Relaxed structures from a DFT study of CH3I adsorbed on Al/Rh-terminated RhAl(110)

They can include metastable forms and reference structures, such as a clean host or a free molecule. Learned potentials proposed many of the starting structures, and made any amorphous part.

A slab (Al32CH3IRh32), relaxed in rev-vdW-DF2 with the first 32 atoms held:
69
Lattice="10.3569 0 0 -3.4523 9.7646 0 0 0 25" pbc="T T F"
Rh 0.863 1.221 6
Al 3.452 1.221 6
Rh 6.042 1.221 6
Al 8.631 1.221 6
Al 0 3.662 6
Rh 2.589 3.662 6
Al 5.178 3.662 6
Rh 7.768 3.662 6
Rh -0.863 6.103 6
Al 1.726 6.103 6
Rh 4.315 6.103 6
Al 6.905 6.103 6
Al -1.726 8.544 6
Rh 0.863 8.544 6
Al 3.452 8.544 6
Rh 6.042 8.544 6
Al 0 0 8.114
Rh 2.589 0 8.114
Al 5.178 0 8.114
Rh 7.768 0 8.114
Rh -0.863 2.441 8.114
Al 1.726 2.441 8.114
Rh 4.315 2.441 8.114
Al 6.905 2.441 8.114
Al -1.726 4.882 8.114
Rh 0.863 4.882 8.114
Al 3.452 4.882 8.114
Rh 6.042 4.882 8.114
Rh -2.589 7.324 8.114
Al 0 7.324 8.114
Rh 2.589 7.324 8.114
Al 5.179 7.324 8.114
Rh 0.888 1.202 10.203
Rh 6.042 1.224 10.183
Al 8.63 1.224 10.245
Al -0.001 3.66 10.245
Rh 2.591 3.663 10.184
Al 5.182 3.668 10.249
Rh 7.768 3.663 10.183
Rh -0.865 6.1 10.183
Al 1.729 6.103 10.245
Rh 4.316 6.104 10.183
Al 3.451 8.543 10.245
Rh 6.039 8.542 10.183
Rh 0.837 8.561 10.201
Al 3.456 1.227 10.267
Al 6.902 6.099 10.251
Al -1.73 8.538 10.267
Rh -0.859 2.44 12.243
Rh 2.586 7.328 12.244
Rh 7.763 0.001 12.254
Rh 4.326 2.458 12.256
Rh 0.865 4.879 12.253
Rh 6.043 4.885 12.261
Rh 7.76 7.313 12.261
Al 5.201 0.003 12.391
Al 10.317 0 12.388
Al 1.721 2.464 12.399
Al 6.918 2.454 12.446
Al 3.459 4.899 12.448
Al 0.013 7.287 12.388
Rh -0.865 9.761 12.369
Al 8.625 4.872 12.456
Al 5.169 7.315 12.456
I -1.076 9.442 15.039
H 3.482 2.109 15.441
H 4.737 0.828 15.691
C 3.719 1.155 15.922
H 3.515 1.16 16.997

A slab (Al32CH3IRh32), relaxed in rev-vdW-DF2 with the first 32 atoms held:
69
Lattice="10.3569 0 0 -3.4523 9.7646 0 0 0 25" pbc="T T F"
Rh 0.863 1.221 6
Al 3.452 1.221 6
Rh 6.042 1.221 6
Al 8.631 1.221 6
Al 0 3.662 6
Rh 2.589 3.662 6
Al 5.178 3.662 6
Rh 7.768 3.662 6
Rh -0.863 6.103 6
Al 1.726 6.103 6
Rh 4.315 6.103 6
Al 6.905 6.103 6
Al -1.726 8.544 6
Rh 0.863 8.544 6
Al 3.452 8.544 6
Rh 6.042 8.544 6
Al 0 0 8.114
Rh 2.589 0 8.114
Al 5.178 0 8.114
Rh 7.768 0 8.114
Rh -0.863 2.441 8.114
Al 1.726 2.441 8.114
Rh 4.315 2.441 8.114
Al 6.905 2.441 8.114
Al -1.726 4.882 8.114
Rh 0.863 4.882 8.114
Al 3.452 4.882 8.114
Rh 6.042 4.882 8.114
Rh -2.589 7.324 8.114
Al 0 7.324 8.114
Rh 2.589 7.324 8.114
Al 5.179 7.324 8.114
Rh 0.864 1.222 10.183
Al 3.451 1.219 10.245
Rh 6.044 1.222 10.183
Al 8.636 1.226 10.249
Rh 2.588 3.659 10.183
Al 5.181 3.662 10.245
Rh 7.769 3.663 10.183
Rh -0.865 6.101 10.183
Rh 4.289 6.12 10.203
Al 6.903 6.101 10.245
Al -1.727 8.547 10.245
Rh 0.888 8.525 10.201
Rh 6.042 8.546 10.184
Al -0.002 3.658 10.251
Al 1.722 6.097 10.267
Al 3.457 8.55 10.267
Rh 6.039 4.886 12.243
Rh -0.858 9.763 12.244
Rh 7.781 0.016 12.256
Rh -0.861 2.443 12.261
Rh 4.318 2.437 12.254
Rh 0.856 4.871 12.261
Rh 7.765 7.324 12.253
Al 0.014 0.012 12.448
Al 5.173 0.022 12.39
Al 6.912 2.457 12.446
Al 3.466 4.845 12.388
Al -0.039 7.324 12.389
Rh 2.587 7.32 12.369
Al 5.202 7.327 12.399
Al 1.721 2.43 12.456
Al 8.623 4.873 12.456
I 2.36 7.025 15.04
H 4.254 8.912 15.418
H 2.619 9.64 15.686
C 3.284 8.802 15.912
H 3.373 8.615 16.986

A slab (Al32CH3IRh32), relaxed in rev-vdW-DF2 with the first 32 atoms held:
69
Lattice="10.3569 0 0 -3.4523 9.7646 0 0 0 25" pbc="T T F"
Rh 0.863 1.221 6
Al 3.452 1.221 6
Rh 6.042 1.221 6
Al 8.631 1.221 6
Al 0 3.662 6
Rh 2.589 3.662 6
Al 5.178 3.662 6
Rh 7.768 3.662 6
Rh -0.863 6.103 6
Al 1.726 6.103 6
Rh 4.315 6.103 6
Al 6.905 6.103 6
Al -1.726 8.544 6
Rh 0.863 8.544 6
Al 3.452 8.544 6
Rh 6.042 8.544 6
Al 0 0 8.114
Rh 2.589 0 8.114
Al 5.178 0 8.114
Rh 7.768 0 8.114
Rh -0.863 2.441 8.114
Al 1.726 2.441 8.114
Rh 4.315 2.441 8.114
Al 6.905 2.441 8.114
Al -1.726 4.882 8.114
Rh 0.863 4.882 8.114
Al 3.452 4.882 8.114
Rh 6.042 4.882 8.114
Rh -2.589 7.324 8.114
Al 0 7.324 8.114
Rh 2.589 7.324 8.114
Al 5.179 7.324 8.114
Rh 0.869 1.22 10.186
Rh 6.023 1.227 10.189
Al 8.645 1.211 10.241
Rh 2.603 3.647 10.196
Al 0.001 3.662 10.241
Rh 7.756 3.677 10.189
Rh -0.87 6.105 10.185
Al 1.712 6.113 10.243
Rh 4.334 6.095 10.196
Al 3.452 8.543 10.241
Rh 6.044 8.538 10.186
Rh 0.859 8.55 10.185
Al 3.449 1.218 10.279
Al 5.179 3.662 10.252
Al 6.906 6.107 10.279
Al -1.727 8.545 10.251
Rh -0.85 2.448 12.248
Rh 0.84 4.881 12.25
Rh 2.583 7.346 12.25
Rh 4.313 9.751 12.248
Al 6.984 2.385 12.296
Rh 4.341 2.487 12.336
Rh 6.007 4.843 12.336
Al 3.36 4.947 12.316
Rh -2.583 7.336 12.271
Rh -0.873 9.755 12.271
Al 1.719 2.434 12.439
Al -1.728 4.891 12.429
Al 5.183 7.332 12.439
Al 1.717 9.763 12.429
Al 10.346 0.008 12.454
Al 0.005 7.32 12.451
I 5.146 3.685 14.742
H 6.637 1.515 15.446
H 7.689 2.993 15.439
C 6.74 2.556 15.764
H 6.546 2.699 16.831

A slab (Al32CH3IRh32), relaxed in rev-vdW-DF2 with the first 32 atoms held:
69
Lattice="10.3569 0 0 -3.4523 9.7646 0 0 0 25" pbc="T T F"
Rh 0.863 1.221 6
Al 3.452 1.221 6
Rh 6.042 1.221 6
Al 8.631 1.221 6
Al 0 3.662 6
Rh 2.589 3.662 6
Al 5.178 3.662 6
Rh 7.768 3.662 6
Rh -0.863 6.103 6
Al 1.726 6.103 6
Rh 4.315 6.103 6
Al 6.905 6.103 6
Al -1.726 8.544 6
Rh 0.863 8.544 6
Al 3.452 8.544 6
Rh 6.042 8.544 6
Al 0 0 8.114
Rh 2.589 0 8.114
Al 5.178 0 8.114
Rh 7.768 0 8.114
Rh -0.863 2.441 8.114
Al 1.726 2.441 8.114
Rh 4.315 2.441 8.114
Al 6.905 2.441 8.114
Al -1.726 4.882 8.114
Rh 0.863 4.882 8.114
Al 3.452 4.882 8.114
Rh 6.042 4.882 8.114
Rh -2.589 7.324 8.114
Al 0 7.324 8.114
Rh 2.589 7.324 8.114
Al 5.179 7.324 8.114
Rh 0.864 1.223 10.184
Al 3.451 1.224 10.245
Rh 6.066 1.202 10.201
Al 0.005 3.668 10.249
Rh 2.59 3.663 10.183
Al 5.177 3.66 10.245
Rh 7.77 3.663 10.183
Rh -0.862 6.104 10.183
Rh 4.314 6.1 10.183
Al 6.908 6.103 10.245
Al -1.728 8.543 10.245
Rh 0.861 8.542 10.183
Rh 6.015 8.562 10.203
Al 8.635 1.226 10.267
Al 1.724 6.099 10.251
Al 3.448 8.538 10.267
Rh 4.32 2.44 12.244
Rh -2.592 7.327 12.244
Rh 2.586 0 12.253
Rh -0.85 2.457 12.256
Rh 0.865 4.884 12.261
Rh 6.044 4.878 12.254
Rh 2.582 7.312 12.26
Al 0.023 0.003 12.4
Al 5.139 0 12.388
Al 1.74 2.453 12.448
Al 6.899 2.464 12.391
Al -1.718 4.899 12.446
Al 5.192 7.286 12.388
Rh 4.312 9.762 12.369
Al 3.447 4.871 12.456
Al -0.008 7.314 12.456
I 4.078 9.458 15.039
H 9.431 1.572 15.435
H 7.796 2.305 15.697
C 8.458 1.463 15.922
H 8.539 1.271 16.996

A slab (Al32CH3IRh32), relaxed in rev-vdW-DF2 with the first 32 atoms held:
69
Lattice="10.3569 0 0 -3.4523 9.7646 0 0 0 25" pbc="T T F"
Rh 0.863 1.221 6
Al 3.452 1.221 6
Rh 6.042 1.221 6
Al 8.631 1.221 6
Al 0 3.662 6
Rh 2.589 3.662 6
Al 5.178 3.662 6
Rh 7.768 3.662 6
Rh -0.863 6.103 6
Al 1.726 6.103 6
Rh 4.315 6.103 6
Al 6.905 6.103 6
Al -1.726 8.544 6
Rh 0.863 8.544 6
Al 3.452 8.544 6
Rh 6.042 8.544 6
Al 0 0 8.114
Rh 2.589 0 8.114
Al 5.178 0 8.114
Rh 7.768 0 8.114
Rh -0.863 2.441 8.114
Al 1.726 2.441 8.114
Rh 4.315 2.441 8.114
Al 6.905 2.441 8.114
Al -1.726 4.882 8.114
Rh 0.863 4.882 8.114
Al 3.452 4.882 8.114
Rh 6.042 4.882 8.114
Rh -2.589 7.324 8.114
Al 0 7.324 8.114
Rh 2.589 7.324 8.114
Al 5.179 7.324 8.114
Rh 0.866 1.222 10.183
Al 3.454 1.222 10.245
Rh 6.067 1.204 10.201
Rh 2.588 3.661 10.183
Al 5.175 3.661 10.245
Rh 7.769 3.665 10.183
Rh -0.864 6.102 10.183
Al 1.722 6.097 10.249
Rh 4.314 6.102 10.184
Al 6.906 6.105 10.245
Al -1.725 8.541 10.245
Rh 0.863 8.541 10.184
Rh 6.016 8.563 10.202
Al 8.635 1.227 10.267
Al 0.003 3.665 10.251
Al 3.448 8.538 10.267
Rh 4.318 2.437 12.244
Rh 7.763 7.324 12.244
Rh 2.594 -0.001 12.254
Rh -0.855 2.451 12.261
Rh 0.862 4.88 12.261
Rh 6.04 4.885 12.253
Rh 2.578 7.306 12.256
Al 0.04 0 12.388
Rh 7.771 0.003 12.369
Al 6.891 2.478 12.388
Al 3.445 4.865 12.447
Al -0.013 7.311 12.446
Al 5.184 7.301 12.397
Al 1.704 9.762 12.393
Al 1.735 2.45 12.456
Al -1.721 4.893 12.456
I 7.989 0.333 15.037
H 3.643 7.593 15.526
H 2.262 8.758 15.633
C 3.291 8.545 15.936
H 3.435 8.617 17.018
